Relaxed structures: Fm-3m HoS(100) on P-1 HfZrO4(101) [baddeleyite (-101)]

7 cells of HoS(100) on 3 of HfZrO4(101), with [013] along [1-1-1]; the film is strained by +3.8% and −3.0% in the plane and +0.2% along its normal. The learned potential PET-MAD placed the film on the substrate, for up to three pairs of terminations. DFT then relaxed up to 6 Å on each side of the interface, with the rest of the substrate held and the rest of the film rigid, and the same atoms of each slab alone.

The interface (30 Hf, 35 Ho, 120 O, 35 S and 30 Zr atoms), relaxed in r2SCAN+rVV10:
250
Lattice="5.1945 6.738 0 -10.3862 6.738 0 0 0 46.08" pbc="T T F"
O -0.345 0.855 6.502
O -5.538 7.593 6.502
O -0.344 7.593 6.502
O -1.175 3.836 7.425
Zr -5.311 5.802 7.447
Zr -0.117 5.802 7.447
O -6.368 10.574 7.425
O -1.174 10.574 7.425
Zr -5.31 12.54 7.447
O -3.897 4.189 7.64
O 1.297 4.189 7.64
O -3.896 10.927 7.64
Zr 0.15 2.324 7.825
Zr -5.043 9.062 7.825
Zr 0.151 9.062 7.825
O -9.372 7.077 8.49
O -4.178 7.077 8.49
O 1.015 7.077 8.49
O -6.825 6.021 8.68
O -1.632 6.021 8.68
O 3.562 6.021 8.68
Hf -2.383 4.038 9.123
Hf 2.811 4.038 9.123
Hf -2.382 10.777 9.123
O -1.278 2.04 9.332
O -6.471 8.778 9.332
O -1.277 8.778 9.332
O -3.784 2.516 9.66
O 1.409 2.516 9.66
O -3.783 9.254 9.66
Hf -7.939 7.306 9.874
Hf -2.745 7.306 9.874
Hf 2.448 7.306 9.874
O -3.408 5.343 10.4
O 1.786 5.343 10.4
O -3.407 12.081 10.4
O -6.024 4.213 10.592
O -0.831 4.213 10.592
O -6.023 10.951 10.592
Zr -0.169 2.321 11.258
Zr -5.362 9.059 11.258
Zr -0.168 9.059 11.258
O -6.401 7.061 11.407
O -1.207 7.061 11.407
O 3.987 7.061 11.407
O -9.064 7.524 11.656
O -3.87 7.524 11.656
O 1.323 7.524 11.656
Zr -4.926 5.521 11.761
Zr 0.268 5.521 11.761
Zr -4.925 12.259 11.761
O -4.277 3.595 12.433
O 0.917 3.595 12.433
O -4.276 10.333 12.433
O -1.69 2.486 12.624
O -6.882 9.224 12.624
O -1.689 9.224 12.624
Hf -7.533 7.271 13.236
Hf -2.339 7.271 13.236
Hf 2.855 7.271 13.236
O -6.499 5.287 13.384
O -1.305 5.287 13.384
O 3.889 5.287 13.384
O -3.798 5.774 13.639
O 1.396 5.774 13.639
O -3.797 12.512 13.639
Hf -2.764 3.79 13.786
Hf 2.43 3.79 13.786
Hf -2.763 10.528 13.786
O -8.607 8.575 14.398
O -3.413 8.575 14.398
O 1.78 8.575 14.398
O -0.827 0.728 14.589
O -6.019 7.466 14.589
O -0.826 7.466 14.589
Zr -5.374 5.521 15.234
Zr -0.18 5.521 15.234
Zr -5.373 12.259 15.234
O -1.234 3.54 15.374
O -6.426 10.278 15.374
O -1.233 10.278 15.374
O -3.882 4.016 15.617
O 1.312 4.016 15.617
O -3.881 10.754 15.617
Zr 0.258 2.035 15.756
Zr -4.935 8.773 15.756
Zr 0.259 8.773 15.756
O -9.483 6.827 16.401
O -4.289 6.827 16.401
O 0.904 6.827 16.401
O -6.896 5.718 16.592
O -1.702 5.718 16.592
O 3.492 5.718 16.592
Hf -2.352 3.766 17.204
Hf 2.841 3.766 17.204
Hf -2.351 10.504 17.204
O -1.318 1.782 17.352
O -6.511 8.52 17.352
O -1.317 8.52 17.352
O 1.383 2.268 17.607
O -3.81 9.006 17.607
O 1.383 9.006 17.607
Hf -7.97 7.023 17.754
Hf -2.776 7.023 17.754
Hf 2.418 7.023 17.754
O -3.426 5.07 18.366
O 1.767 5.07 18.366
O -3.425 11.808 18.366
O -6.033 3.961 18.557
O -0.839 3.961 18.557
O -6.032 10.699 18.557
Zr -0.193 2.016 19.202
Zr -5.386 8.754 19.202
Zr -0.192 8.754 19.202
O -6.44 6.772 19.342
O -1.246 6.772 19.342
O 3.947 6.772 19.342
O -9.088 7.249 19.585
O -3.894 7.249 19.585
O 1.299 7.249 19.585
Zr -4.948 5.267 19.724
Zr 0.245 5.267 19.724
Zr -4.947 12.005 19.724
O -4.302 3.322 20.37
O 0.891 3.322 20.37
O -4.301 10.06 20.37
O -1.715 2.213 20.56
O -6.908 8.951 20.56
O -1.714 8.951 20.56
Hf -7.551 7.016 21.203
Hf -2.388 7.001 21.172
Hf 2.815 7.011 21.193
O -1.33 5.038 21.296
O 3.868 5.052 21.32
O -6.517 5.001 21.351
O -3.824 5.504 21.553
O 1.357 5.506 21.588
O -3.82 12.223 21.599
Hf -2.781 3.523 21.685
Hf 2.414 3.52 21.708
Hf -2.797 10.223 21.753
O -8.658 8.33 22.317
O -3.475 8.332 22.309
O 1.688 8.3 22.326
O -0.963 7.139 22.645
O -6.088 7.183 22.619
O 4.221 7.189 22.688
O -1.27 3.338 23.232
Zr -0.209 5.237 23.191
Zr -5.4 5.256 23.173
O -6.35 9.997 23.216
Zr -5.365 11.971 23.163
O -1.287 9.988 23.394
O -3.91 3.746 23.51
O 1.32 3.769 23.579
Zr 0.147 8.475 23.731
O -3.842 10.469 23.727
Zr 0.239 1.816 23.765
Zr -4.906 8.481 23.833
O -4.139 6.56 24.212
O -9.456 6.558 24.264
O 0.918 6.494 24.38
O 3.594 5.327 24.65
O -6.658 5.39 24.733
O -1.508 5.341 24.845
Hf -2.543 3.545 25.034
Hf -7.524 10.086 25.043
Hf 2.698 7.046 25.177
O -1.274 1.919 25.341
O -6.463 8.319 25.25
Hf -2.414 10.22 25.292
O 1.44 1.96 25.437
O -1.262 8.168 25.423
Hf -7.923 6.823 25.544
O 1.334 8.7 25.458
Hf -2.846 6.697 25.731
O -3.747 8.667 25.729
O -3.668 4.758 26.184
O -3.28 11.71 26.328
O 2.935 3.947 26.871
Ho 0.123 7.664 27.172
Ho 3.439 5.901 28.128
S -1.462 9.856 28.106
Ho -4.416 4.72 28.235
S -5.989 6.892 28.22
S 0.471 0.97 28.307
S -2.095 6.232 28.251
S -3.113 2.221 28.423
S 0.944 5.326 28.45
Ho -8.259 5.469 28.441
Ho -3.799 8.394 28.378
Ho -7.51 9.117 28.357
Ho -0.739 3.344 28.549
S -5.203 10.637 28.532
Ho 0.588 1.139 31.04
S -4.53 4.53 31.043
Ho -2.313 5.985 31.016
S 3.577 6.399 31.021
Ho -6.001 6.903 31.004
Ho -1.539 9.815 31.027
Ho -3.075 2.129 31.098
S -0.87 3.538 31.14
Ho 1.335 4.953 31.07
S -8.263 5.463 31.135
S -0.105 7.421 31.105
S -3.777 8.366 31.093
S -7.531 9.272 31.079
Ho -5.304 10.714 31.152
S 0.63 1.137 33.812
S -3.079 2.099 33.812
Ho -0.853 3.543 33.812
Ho -4.563 4.506 33.812
S 1.373 4.987 33.812
Ho -8.272 5.469 33.812
S -2.337 5.95 33.812
Ho 3.599 6.431 33.812
S -6.046 6.912 33.812
Ho -0.111 7.394 33.812
Ho -3.82 8.356 33.812
Ho -7.53 9.319 33.812
S -1.594 9.8 33.812
S -5.304 10.763 33.812
S -0.854 3.544 36.526
S -4.564 4.507 36.526
S -8.273 5.469 36.526
S 3.598 6.432 36.526
S -0.112 7.394 36.526
S -3.821 8.357 36.526
S -7.531 9.32 36.526
Ho 0.63 1.137 36.6
Ho -3.08 2.1 36.6
Ho 1.372 4.988 36.6
Ho -2.337 5.95 36.6
Ho -6.047 6.913 36.6
Ho -1.595 9.801 36.6
Ho -5.305 10.763 36.6
Ho -0.853 3.546 39.157
Ho -4.562 4.508 39.157
Ho -8.272 5.471 39.157
Ho 3.6 6.433 39.157
Ho -0.11 7.396 39.157
Ho -3.82 8.358 39.157
Ho -7.529 9.321 39.157
S 0.631 1.139 39.475
S -3.079 2.102 39.475
S 1.373 4.99 39.475
S -2.336 5.952 39.475
S -6.046 6.915 39.475
S -1.594 9.803 39.475
S -5.303 10.765 39.475

The strained slab of Fm-3m HoS(100) alone (35 Ho and 35 S atoms), relaxed in r2SCAN+rVV10:
70
Lattice="5.1945 6.738 0 -10.3862 6.738 0 0 0 25.6" pbc="T T F"
S 0.631 1.135 7.161
S -3.079 2.098 7.161
S 1.373 4.986 7.161
S -2.336 5.948 7.161
S -6.046 6.911 7.161
S -1.594 9.799 7.161
S -5.303 10.761 7.161
Ho -0.853 3.542 7.536
Ho -4.562 4.504 7.536
Ho -8.272 5.467 7.536
Ho 3.599 6.43 7.536
Ho -0.11 7.392 7.536
Ho -3.82 8.355 7.536
Ho -7.529 9.317 7.536
Ho 0.631 1.135 9.989
Ho -3.079 2.098 9.988
Ho 1.373 4.986 9.989
Ho -2.337 5.948 9.989
Ho -6.046 6.911 9.989
Ho -1.594 9.798 9.989
Ho -5.303 10.76 9.989
S -0.853 3.542 10.137
S -4.563 4.504 10.137
S -8.272 5.467 10.137
S 3.599 6.429 10.137
S -0.111 7.392 10.137
S -3.82 8.354 10.137
S -7.53 9.317 10.137
S 0.63 1.135 12.803
S -3.08 2.098 12.803
Ho -0.854 3.542 12.803
Ho -4.563 4.505 12.803
S 1.373 4.986 12.803
Ho -8.273 5.467 12.803
S -2.337 5.948 12.803
Ho 3.599 6.43 12.803
S -6.047 6.911 12.803
Ho -0.111 7.392 12.803
Ho -3.821 8.355 12.803
Ho -7.53 9.317 12.803
S -1.594 9.799 12.803
S -5.304 10.761 12.803
S -0.854 3.543 15.517
S -4.564 4.505 15.517
S -8.274 5.468 15.517
S 3.598 6.431 15.517
S -0.112 7.393 15.517
S -3.822 8.356 15.517
S -7.531 9.318 15.517
Ho 0.629 1.136 15.592
Ho -3.08 2.099 15.592
Ho 1.372 4.986 15.592
Ho -2.338 5.949 15.592
Ho -6.047 6.912 15.592
Ho -1.595 9.799 15.592
Ho -5.305 10.762 15.592
Ho -0.853 3.544 18.148
Ho -4.562 4.507 18.148
Ho -8.272 5.469 18.148
Ho 3.599 6.432 18.148
Ho -0.11 7.395 18.148
Ho -3.82 8.357 18.148
Ho -7.529 9.32 18.148
S 0.631 1.138 18.466
S -3.079 2.1 18.466
S 1.373 4.988 18.466
S -2.337 5.951 18.466
S -6.046 6.913 18.466
S -1.594 9.801 18.466
S -5.304 10.764 18.466

The interface (30 Hf, 35 Ho, 120 O, 35 S and 30 Zr atoms), relaxed in r2SCAN+rVV10:
250
Lattice="5.1945 6.738 0 -10.3862 6.738 0 0 0 48" pbc="T T F"
O -7.329 5.844 7.421
O -2.135 5.844 7.421
O 3.058 5.844 7.421
O -1.327 2.094 8.322
Hf -2.377 4.057 8.348
Hf 2.816 4.057 8.348
O -6.519 8.832 8.322
O -1.326 8.832 8.322
Hf -2.376 10.795 8.348
O 1.419 2.438 8.527
O -3.773 9.175 8.527
O 1.42 9.175 8.527
Hf -7.828 7.317 8.73
Hf -2.634 7.317 8.73
Hf 2.559 7.317 8.73
O -3.531 5.322 9.361
O 1.662 5.322 9.361
O -3.53 12.06 9.361
O -6.083 4.267 9.59
O -0.89 4.267 9.59
O -6.082 11.005 9.59
Zr -0.111 2.293 10.024
Zr -5.304 9.031 10.024
Zr -0.111 9.031 10.024
O -6.432 7.034 10.234
O -1.239 7.034 10.234
O 3.955 7.034 10.234
O -9.07 7.502 10.55
O -3.877 7.502 10.55
O 1.317 7.502 10.55
Zr -4.938 5.556 10.774
Zr 0.256 5.556 10.774
Zr -4.937 12.294 10.774
O -4.268 3.598 11.31
O 0.926 3.598 11.31
O -4.267 10.336 11.31
O -1.669 2.464 11.513
O -6.861 9.202 11.513
O -1.668 9.202 11.513
Hf -7.532 7.306 12.14
Hf -2.338 7.306 12.14
Hf 2.855 7.306 12.14
O -6.511 5.305 12.302
O -1.318 5.305 12.302
O 3.876 5.305 12.302
O -3.805 5.781 12.567
O 1.389 5.781 12.567
O -3.804 12.519 12.567
Hf -2.759 3.766 12.672
Hf 2.434 3.766 12.672
Hf -2.759 10.504 12.672
O -8.607 8.575 13.314
O -3.413 8.575 13.314
O 1.78 8.575 13.314
O -0.827 0.728 13.505
O -6.019 7.466 13.505
O -0.826 7.466 13.505
Zr -5.374 5.521 14.15
Zr -0.18 5.521 14.15
Zr -5.373 12.259 14.15
O -1.234 3.54 14.29
O -6.426 10.278 14.29
O -1.233 10.278 14.29
O -3.882 4.016 14.533
O 1.312 4.016 14.533
O -3.881 10.754 14.533
Zr 0.258 2.035 14.672
Zr -4.935 8.773 14.672
Zr 0.259 8.773 14.672
O -9.483 6.827 15.317
O -4.289 6.827 15.317
O 0.904 6.827 15.317
O -6.896 5.718 15.508
O -1.702 5.718 15.508
O 3.492 5.718 15.508
Hf -2.352 3.766 16.12
Hf 2.841 3.766 16.12
Hf -2.351 10.504 16.12
O -1.318 1.782 16.268
O -6.511 8.52 16.268
O -1.317 8.52 16.268
O 1.383 2.268 16.523
O -3.81 9.006 16.523
O 1.383 9.006 16.523
Hf -7.97 7.023 16.67
Hf -2.776 7.023 16.67
Hf 2.418 7.023 16.67
O -3.426 5.07 17.282
O 1.767 5.07 17.282
O -3.425 11.808 17.282
O -6.033 3.961 17.473
O -0.839 3.961 17.473
O -6.032 10.699 17.473
Zr -0.193 2.016 18.118
Zr -5.386 8.754 18.118
Zr -0.192 8.754 18.118
O -6.44 6.772 18.258
O -1.246 6.772 18.258
O 3.947 6.772 18.258
O -9.088 7.249 18.501
O -3.894 7.249 18.501
O 1.299 7.249 18.501
Zr -4.948 5.267 18.64
Zr 0.245 5.267 18.64
Zr -4.947 12.005 18.64
O -4.302 3.322 19.286
O 0.891 3.322 19.286
O -4.301 10.06 19.286
O -1.715 2.213 19.476
O -6.908 8.951 19.476
O -1.714 8.951 19.476
Hf -7.558 6.998 20.088
Hf -2.365 6.998 20.088
Hf 2.829 6.998 20.088
O -6.524 5.015 20.236
O -1.33 5.015 20.236
O 3.863 5.015 20.236
O -3.823 5.501 20.491
O 1.37 5.501 20.491
O -3.822 12.239 20.491
Hf -2.789 3.517 20.639
Hf 2.404 3.517 20.639
Hf -2.788 10.255 20.639
O -8.632 8.303 21.25
O -3.439 8.303 21.25
O 1.755 8.303 21.25
O -6.045 7.194 21.441
O -0.851 7.194 21.441
O 4.342 7.194 21.441
Zr -5.375 5.254 22.094
Zr -0.19 5.263 22.101
Zr -5.37 12.008 22.104
O -1.255 3.288 22.218
O -1.251 9.983 22.214
O -6.477 10.109 22.283
O -3.916 10.466 22.449
O -3.92 3.714 22.465
O 1.3 3.765 22.477
Zr 0.221 1.784 22.591
Zr -4.963 8.493 22.598
Zr 0.238 8.468 22.628
O -9.448 6.604 23.167
O -4.291 6.604 23.222
O 0.977 6.556 23.244
O -6.847 5.373 23.492
O -1.675 5.437 23.489
O 3.78 5.397 23.93
Hf -2.416 3.493 24.044
O -6.607 8.264 24.098
Hf -7.596 10.226 24.115
Hf -2.35 10.2 24.058
O -1.404 1.519 24.158
O -1.317 8.295 24.212
O 1.274 2.076 24.464
O -3.864 8.723 24.527
Hf -7.968 6.728 24.599
O 1.292 8.719 24.596
Hf -2.743 6.748 24.672
Hf 2.316 6.781 24.848
O -3.615 4.82 25.049
O -3.624 11.484 24.99
O 1.622 4.821 25.245
O -1.11 3.691 25.533
O -1.131 10.375 25.713
O -6.328 10.146 25.754
Zr -5.299 11.96 25.941
Zr -0.189 1.768 25.971
O -6.422 6.495 26.022
Zr -5.395 8.25 25.99
O -1.252 6.626 26.15
O -9.251 6.944 26.161
Zr -0.17 8.506 26.168
O 3.812 6.802 26.344
Zr -4.962 5.021 26.533
O -3.82 6.91 26.481
Zr 0.072 5.055 26.591
O 1.173 6.951 26.671
O -4.206 3.207 27.173
O 0.466 3.072 27.325
O -5.283 8.328 27.946
S -4.601 10.999 28.075
Ho -3.394 7.477 28.785
S -1.503 5.218 29.111
S -1.015 8.879 29.075
S -5.272 5.665 29.154
S -2.075 1.447 29.265
Ho -3.685 3.525 29.283
S 2.346 4.53 29.298
Ho 0.817 6.758 29.315
Ho 0.162 2.942 29.449
S -8.638 7.376 29.361
Ho -6.506 9.113 29.445
Ho -2.44 11.313 29.449
Ho 4.555 6.025 29.544
Ho -1.46 5.269 31.923
Ho -5.181 6.2 31.907
Ho -2.165 1.43 32.032
S -3.7 3.787 32.037
Ho 2.311 4.384 32.041
S 0.772 6.725 32.043
S -2.935 7.586 31.976
Ho -0.773 9.073 31.96
S 0.075 2.895 32.124
Ho -8.788 7.196 32.051
S -6.619 8.68 32.108
Ho -4.355 10.024 32.074
S -2.181 11.51 32.089
S -5.85 12.552 32.151
S -2.175 1.418 34.776
Ho 0.052 2.862 34.776
Ho -3.658 3.824 34.776
S 2.278 4.306 34.776
Ho -7.368 4.787 34.776
S -1.432 5.268 34.776
S -5.142 6.231 34.776
Ho 0.794 6.712 34.776
S -8.851 7.193 34.776
Ho -2.916 7.675 34.776
Ho -6.625 8.637 34.776
S -0.689 9.118 34.776
S -4.399 10.081 34.776
Ho -5.883 12.488 34.776
S 0.051 2.863 37.49
S -3.659 3.825 37.49
S -7.369 4.788 37.49
S 0.793 6.713 37.49
S -2.916 7.676 37.49
S -6.626 8.638 37.49
S -5.883 12.488 37.49
Ho -2.175 1.419 37.565
Ho 2.277 4.306 37.565
Ho -1.433 5.269 37.565
Ho -5.142 6.231 37.565
Ho -8.852 7.194 37.565
Ho -0.69 9.119 37.565
Ho -4.4 10.082 37.565
Ho 0.052 2.864 40.121
Ho -3.657 3.827 40.121
Ho -7.367 4.789 40.121
Ho 0.795 6.714 40.121
Ho -2.915 7.677 40.121
Ho -6.624 8.639 40.121
Ho -5.882 12.49 40.121
S -2.174 1.42 40.44
S 2.278 4.308 40.44
S -1.431 5.271 40.44
S -5.141 6.233 40.44
S -8.851 7.196 40.44
S -0.689 9.121 40.44
S -4.399 10.084 40.44
